Relaxed structures: Rb2NaIrCl6

Films of Rb2NaIrCl6 with (11-20) faces were cut to different thicknesses. Each has the bulk's composition, and bare surfaces. Indices refer to the conventional cell of the ordered crystal (P-3m1). The in-plane lattice was held at the bulk's, and all atoms relaxed.

Rb2NaIrCl6 (P-3m1), relaxed in PBEsol:
{"group": "P-3m1", "cell": {"a": 6.981, "c": 6.696}, "sites": [["Cl", "6i", 0.1577, 0.3153, 0.7047], ["Ir", "1b", 0, 0, 0.5], ["Na", "1a", 0, 0, 0], ["Rb", "2d", "1/3", "2/3", 0.3253]]}

Rb2NaIrCl6 (P-3m1), relaxed in r2SCAN:
{"group": "P-3m1", "cell": {"a": 7.056, "c": 6.608}, "sites": [["Cl", "6i", 0.1581, 0.3162, 0.708], ["Ir", "1b", 0, 0, 0.5], ["Na", "1a", 0, 0, 0], ["Rb", "2d", "1/3", "2/3", 0.3131]]}

Rb2NaIrCl6 (P-3m1), relaxed in r2SCAN+SOC:
{"group": "P-3m1", "cell": {"a": 7.059, "c": 6.608}, "sites": [["Cl", "6i", 0.1583, 0.3166, 0.7084], ["Ir", "1b", 0, 0, 0.5], ["Na", "1a", 0, 0, 0], ["Rb", "2d", "1/3", "2/3", 0.3128]]}

The (11-20) surface of Rb2NaIrCl6 (P-3m1), 7.0 Å film, relaxed in HSE06:
20
Lattice="6.7085 0 0 0 12.3836 0 0 0 19.793" pbc="T T F"
Cl 4.68 5.191 6.648
Cl 2.029 7.193 6.648
Na 0 6.192 8.063
Rb 4.64 2.372 8.315
Cl 1.966 4.279 8.282
Ir 3.354 6.192 8.303
Cl 4.743 8.104 8.282
Rb 2.068 10.012 8.315
Cl 1.958 0.92 9.787
Cl 4.75 11.464 9.787
Cl 4.75 5.272 10.006
Cl 1.958 7.112 10.006
Ir 3.354 0 11.49
Cl 4.743 1.913 11.511
Rb 2.068 3.82 11.478
Rb 4.64 8.564 11.478
Cl 1.966 10.471 11.511
Na 0 0 11.73
Cl 2.029 1.001 13.145
Cl 4.68 11.383 13.145

The (11-20) surface of Rb2NaIrCl6 (P-3m1), 7.0 Å film, relaxed in PBEsol:
20
Lattice="6.6963 0 0 0 12.0923 0 0 0 19.793" pbc="T T F"
Cl 4.668 5.055 6.667
Cl 2.028 7.037 6.667
Na 0 6.046 8.083
Cl 1.967 4.144 8.289
Ir 3.348 6.046 8.319
Cl 4.729 7.948 8.289
Rb 4.607 2.299 8.353
Rb 2.09 9.794 8.353
Cl 1.955 0.905 9.782
Cl 4.742 11.187 9.782
Cl 4.742 5.141 10.011
Cl 1.955 6.951 10.011
Rb 2.09 3.747 11.44
Rb 4.607 8.345 11.44
Ir 3.348 0 11.474
Cl 4.729 1.902 11.504
Cl 1.967 10.19 11.504
Na 0 0 11.71
Cl 2.028 0.991 13.126
Cl 4.668 11.102 13.126

The (11-20) surface of Rb2NaIrCl6 (P-3m1), 7.0 Å film, relaxed in r2SCAN:
20
Lattice="6.6084 0 0 0 12.2223 0 0 0 19.793" pbc="T T F"
Cl 4.631 5.114 6.621
Cl 1.978 7.108 6.621
Na 0 6.111 8.085
Rb 4.636 2.317 8.334
Cl 1.925 4.178 8.261
Ir 3.304 6.111 8.286
Cl 4.683 8.045 8.261
Rb 1.972 9.905 8.334
Cl 1.899 0.915 9.785
Cl 4.709 11.308 9.785
Cl 4.709 5.197 10.008
Cl 1.899 7.026 10.008
Ir 3.304 0 11.507
Cl 4.683 1.933 11.532
Rb 1.972 3.794 11.459
Rb 4.636 8.428 11.459
Cl 1.925 10.289 11.532
Na 0 0 11.708
Cl 1.978 0.997 13.172
Cl 4.631 11.225 13.172

The (11-20) surface of Rb2NaIrCl6 (P-3m1), 7.0 Å film, relaxed in r2SCAN+SOC:
20
Lattice="6.6062 0 0 0 12.2271 0 0 0 19.793" pbc="T T F"
Cl 4.632 5.112 6.616
Cl 1.974 7.115 6.616
Na 0 6.114 8.082
Rb 4.638 2.318 8.335
Cl 1.921 4.176 8.259
Ir 3.303 6.114 8.284
Cl 4.686 8.051 8.259
Rb 1.968 9.909 8.335
Cl 1.895 0.915 9.783
Cl 4.711 11.312 9.783
Cl 4.711 5.198 10.01
Cl 1.895 7.029 10.01
Ir 3.303 0 11.509
Cl 4.686 1.938 11.534
Rb 1.968 3.796 11.458
Rb 4.638 8.432 11.458
Cl 1.921 10.289 11.534
Na 0 0 11.711
Cl 1.974 1.002 13.177
Cl 4.632 11.225 13.177

The (11-20) surface of Rb2NaIrCl6 (P-3m1), 10.5 Å film, relaxed in HSE06:
30
Lattice="6.7085 0 0 0 12.3836 0 0 0 23.2838" pbc="T T F"
Cl 4.668 5.162 6.483
Cl 2.04 7.222 6.483
Na 0 6.192 7.866
Ir 3.354 6.192 8.134
Cl 1.949 4.285 8.171
Cl 4.76 8.098 8.171
Rb 4.575 2.423 8.303
Rb 2.133 9.96 8.303
Cl 4.753 5.242 9.804
Cl 1.955 7.142 9.804
Cl 1.977 0.917 9.952
Cl 4.731 11.467 9.952
Na 0 0 11.642
Ir 3.354 0 11.642
Cl 4.702 1.934 11.642
Rb 2.083 4.278 11.642
Rb 4.625 8.105 11.642
Cl 2.006 10.45 11.642
Cl 1.977 0.917 13.331
Cl 4.731 11.467 13.331
Cl 4.753 5.242 13.479
Cl 1.955 7.142 13.479
Rb 4.575 2.423 14.98
Rb 2.133 9.96 14.98
Cl 1.949 4.285 15.113
Cl 4.76 8.098 15.113
Ir 3.354 6.192 15.15
Na 0 6.192 15.418
Cl 4.668 5.162 16.8
Cl 2.04 7.222 16.8

The (11-20) surface of Rb2NaIrCl6 (P-3m1), 10.5 Å film, relaxed in PBEsol:
30
Lattice="6.6963 0 0 0 12.0923 0 0 0 23.2838" pbc="T T F"
Cl 4.659 5.027 6.562
Cl 2.038 7.065 6.562
Na 0 6.046 7.953
Cl 1.951 4.15 8.242
Ir 3.348 6.046 8.209
Cl 4.745 7.942 8.242
Rb 4.55 2.345 8.367
Rb 2.146 9.748 8.367
Cl 4.746 5.108 9.867
Cl 1.951 6.984 9.867
Cl 1.977 0.908 9.96
Cl 4.719 11.185 9.96
Na 0 0 11.642
Ir 3.348 0 11.642
Cl 4.691 1.923 11.642
Rb 2.11 4.159 11.642
Rb 4.586 7.933 11.642
Cl 2.005 10.17 11.642
Cl 1.977 0.908 13.323
Cl 4.719 11.185 13.323
Cl 4.746 5.108 13.416
Cl 1.951 6.984 13.416
Rb 4.55 2.345 14.917
Rb 2.146 9.748 14.917
Cl 1.951 4.15 15.042
Cl 4.745 7.942 15.042
Ir 3.348 6.046 15.075
Na 0 6.046 15.331
Cl 4.659 5.027 16.721
Cl 2.038 7.065 16.721

The (11-20) surface of Rb2NaIrCl6 (P-3m1), 10.5 Å film, relaxed in r2SCAN:
30
Lattice="6.6084 0 0 0 12.2223 0 0 0 23.2838" pbc="T T F"
Cl 4.624 5.091 6.497
Cl 1.985 7.132 6.497
Na 0 6.111 7.946
Cl 1.913 4.18 8.197
Ir 3.304 6.111 8.16
Cl 4.696 8.043 8.197
Rb 4.589 2.366 8.323
Rb 2.019 9.856 8.323
Cl 4.712 5.168 9.847
Cl 1.897 7.054 9.847
Cl 1.93 0.929 9.941
Cl 4.678 11.294 9.941
Na 0 0 11.642
Ir 3.304 0 11.642
Cl 4.657 1.943 11.642
Rb 2.014 4.191 11.642
Rb 4.594 8.031 11.642
Cl 1.951 10.279 11.642
Cl 1.93 0.929 13.343
Cl 4.678 11.294 13.343
Cl 4.712 5.168 13.436
Cl 1.897 7.054 13.436
Rb 4.589 2.366 14.96
Rb 2.019 9.856 14.96
Cl 1.913 4.18 15.086
Ir 3.304 6.111 15.123
Cl 4.696 8.043 15.086
Na 0 6.111 15.338
Cl 4.624 5.091 16.786
Cl 1.985 7.132 16.786

The (11-20) surface of Rb2NaIrCl6 (P-3m1), 10.5 Å film, relaxed in r2SCAN+SOC:
30
Lattice="6.6062 0 0 0 12.2271 0 0 0 23.2838" pbc="T T F"
Cl 4.624 5.088 6.491
Cl 1.982 7.139 6.491
Na 0 6.114 7.938
Cl 1.907 4.178 8.196
Ir 3.303 6.114 8.157
Cl 4.699 8.049 8.196
Rb 4.59 2.367 8.322
Rb 2.016 9.86 8.322
Cl 4.713 5.169 9.847
Cl 1.893 7.058 9.847
Cl 1.926 0.93 9.937
Cl 4.68 11.297 9.937
Na 0 0 11.642
Ir 3.303 0 11.642
Cl 4.658 1.947 11.642
Rb 2.01 4.193 11.642
Rb 4.596 8.034 11.642
Cl 1.948 10.28 11.642
Cl 1.926 0.93 13.346
Cl 4.68 11.297 13.346
Cl 4.713 5.169 13.436
Cl 1.893 7.058 13.436
Rb 4.59 2.367 14.961
Rb 2.016 9.86 14.961
Cl 1.907 4.178 15.087
Ir 3.303 6.114 15.127
Cl 4.699 8.049 15.087
Na 0 6.114 15.346
Cl 4.624 5.088 16.792
Cl 1.982 7.139 16.792

The (11-20) surface of Rb2NaIrCl6 (P-3m1), 14.0 Å film, relaxed in HSE06:
40
Lattice="6.7085 0 0 0 12.3836 0 0 0 26.7745" pbc="T T F"
Cl 4.674 5.181 6.504
Cl 2.035 7.202 6.504
Na 0 6.192 7.909
Rb 4.602 2.423 8.244
Cl 1.957 4.283 8.193
Ir 3.354 6.192 8.161
Cl 4.752 8.101 8.193
Rb 2.107 9.96 8.244
Cl 1.973 0.92 9.785
Cl 4.759 5.252 9.836
Cl 1.95 7.132 9.836
Cl 4.735 11.464 9.785
Na 0 0 11.495
Ir 3.354 0 11.473
Cl 4.718 1.924 11.516
Cl 1.99 10.46 11.516
Rb 2.143 4.2 11.625
Rb 4.566 8.184 11.625
Cl 1.983 0.959 13.134
Cl 4.726 11.425 13.134
Cl 4.726 5.233 13.641
Cl 1.983 7.151 13.641
Rb 4.566 1.992 15.149
Rb 2.143 10.392 15.149
Cl 1.99 4.268 15.258
Na 0 6.192 15.28
Ir 3.354 6.192 15.302
Cl 4.718 8.116 15.258
Cl 1.95 0.94 16.938
Cl 4.759 11.444 16.938
Cl 4.735 5.272 16.989
Cl 1.973 7.112 16.989
Rb 2.107 3.768 18.53
Rb 4.602 8.615 18.53
Ir 3.354 0 18.613
Cl 4.752 1.909 18.581
Cl 1.957 10.475 18.581
Na 0 0 18.865
Cl 2.035 1.011 20.27
Cl 4.674 11.373 20.27

The (11-20) surface of Rb2NaIrCl6 (P-3m1), 14.0 Å film, relaxed in PBEsol:
40
Lattice="6.6963 0 0 0 12.0923 0 0 0 26.7745" pbc="T T F"
Cl 4.663 5.046 6.614
Cl 2.033 7.047 6.614
Na 0 6.046 8.022
Cl 1.958 4.148 8.295
Ir 3.348 6.046 8.267
Cl 4.738 7.945 8.295
Rb 4.574 2.344 8.354
Rb 2.122 9.748 8.354
Cl 1.972 0.912 9.85
Cl 4.725 11.18 9.85
Cl 4.751 5.118 9.93
Cl 1.945 6.975 9.93
Ir 3.348 0 11.528
Na 0 0 11.553
Cl 4.708 1.913 11.576
Cl 1.988 10.18 11.576
Rb 2.158 4.089 11.655
Rb 4.539 8.003 11.655
Cl 1.984 0.951 13.181
Cl 4.713 11.141 13.181
Cl 4.713 5.095 13.593
Cl 1.984 6.997 13.593
Rb 4.539 1.957 15.12
Rb 2.158 10.136 15.12
Cl 1.988 4.133 15.199
Na 0 6.046 15.222
Ir 3.348 6.046 15.246
Cl 4.708 7.959 15.199
Cl 1.945 0.929 16.845
Cl 4.751 11.164 16.845
Cl 4.725 5.134 16.925
Cl 1.972 6.959 16.925
Rb 2.122 3.702 18.42
Rb 4.574 8.39 18.42
Ir 3.348 0 18.507
Cl 4.738 1.899 18.479
Cl 1.958 10.194 18.479
Na 0 0 18.753
Cl 2.033 1 20.16
Cl 4.663 11.092 20.16

The (11-20) surface of Rb2NaIrCl6 (P-3m1), 14.0 Å film, relaxed in r2SCAN:
40
Lattice="6.6084 0 0 0 12.2223 0 0 0 26.7745" pbc="T T F"
Cl 4.626 5.105 6.53
Cl 1.982 7.117 6.53
Na 0 6.111 7.989
Cl 1.918 4.179 8.229
Ir 3.304 6.111 8.199
Cl 4.691 8.043 8.229
Rb 4.609 2.363 8.297
Rb 1.999 9.859 8.297
Cl 1.925 0.931 9.82
Cl 4.684 11.292 9.82
Cl 4.716 5.175 9.89
Cl 1.892 7.047 9.89
Na 0 0 11.542
Ir 3.304 0 11.52
Cl 4.67 1.937 11.566
Rb 2.053 4.128 11.633
Rb 4.556 8.094 11.633
Cl 1.939 10.285 11.566
Cl 1.936 0.966 13.193
Cl 4.672 11.256 13.193
Cl 4.672 5.145 13.582
Cl 1.936 7.077 13.582
Rb 4.556 1.983 15.142
Rb 2.053 10.24 15.142
Cl 1.939 4.174 15.208
Na 0 6.111 15.233
Cl 4.67 8.048 15.208
Ir 3.304 6.111 15.255
Cl 1.892 0.936 16.884
Cl 4.716 11.286 16.884
Cl 4.684 5.181 16.955
Cl 1.925 7.042 16.955
Cl 4.691 1.932 18.545
Rb 1.999 3.748 18.477
Rb 4.609 8.474 18.477
Cl 1.918 10.29 18.545
Ir 3.304 0 18.576
Na 0 0 18.786
Cl 1.982 1.006 20.244
Cl 4.626 11.216 20.244

The (11-20) surface of Rb2NaIrCl6 (P-3m1), 14.0 Å film, relaxed in r2SCAN+SOC:
40
Lattice="6.6062 0 0 0 12.2271 0 0 0 26.7745" pbc="T T F"
Cl 4.627 5.103 6.524
Cl 1.979 7.124 6.524
Na 0 6.114 7.984
Cl 1.913 4.177 8.227
Ir 3.303 6.114 8.194
Cl 4.693 8.05 8.227
Rb 4.613 2.365 8.296
Rb 1.994 9.862 8.296
Cl 1.921 0.931 9.816
Cl 4.686 11.296 9.816
Cl 4.717 5.176 9.89
Cl 1.889 7.051 9.89
Na 0 0 11.541
Ir 3.303 0 11.52
Cl 4.671 1.94 11.568
Rb 2.05 4.13 11.633
Rb 4.556 8.097 11.633
Cl 1.935 10.287 11.568
Cl 1.932 0.968 13.196
Cl 4.675 11.259 13.196
Cl 4.675 5.145 13.579
Cl 1.932 7.082 13.579
Rb 4.556 1.983 15.141
Rb 2.05 10.244 15.141
Cl 1.935 4.173 15.207
Na 0 6.114 15.233
Cl 4.671 8.054 15.207
Ir 3.303 6.114 15.254
Cl 1.889 0.937 16.885
Cl 4.717 11.29 16.885
Cl 4.686 5.182 16.959
Cl 1.921 7.045 16.959
Cl 4.693 1.936 18.548
Rb 1.994 3.749 18.479
Rb 4.613 8.478 18.479
Cl 1.913 10.291 18.548
Ir 3.303 0 18.58
Na 0 0 18.791
Cl 1.979 1.01 20.251
Cl 4.627 11.217 20.251
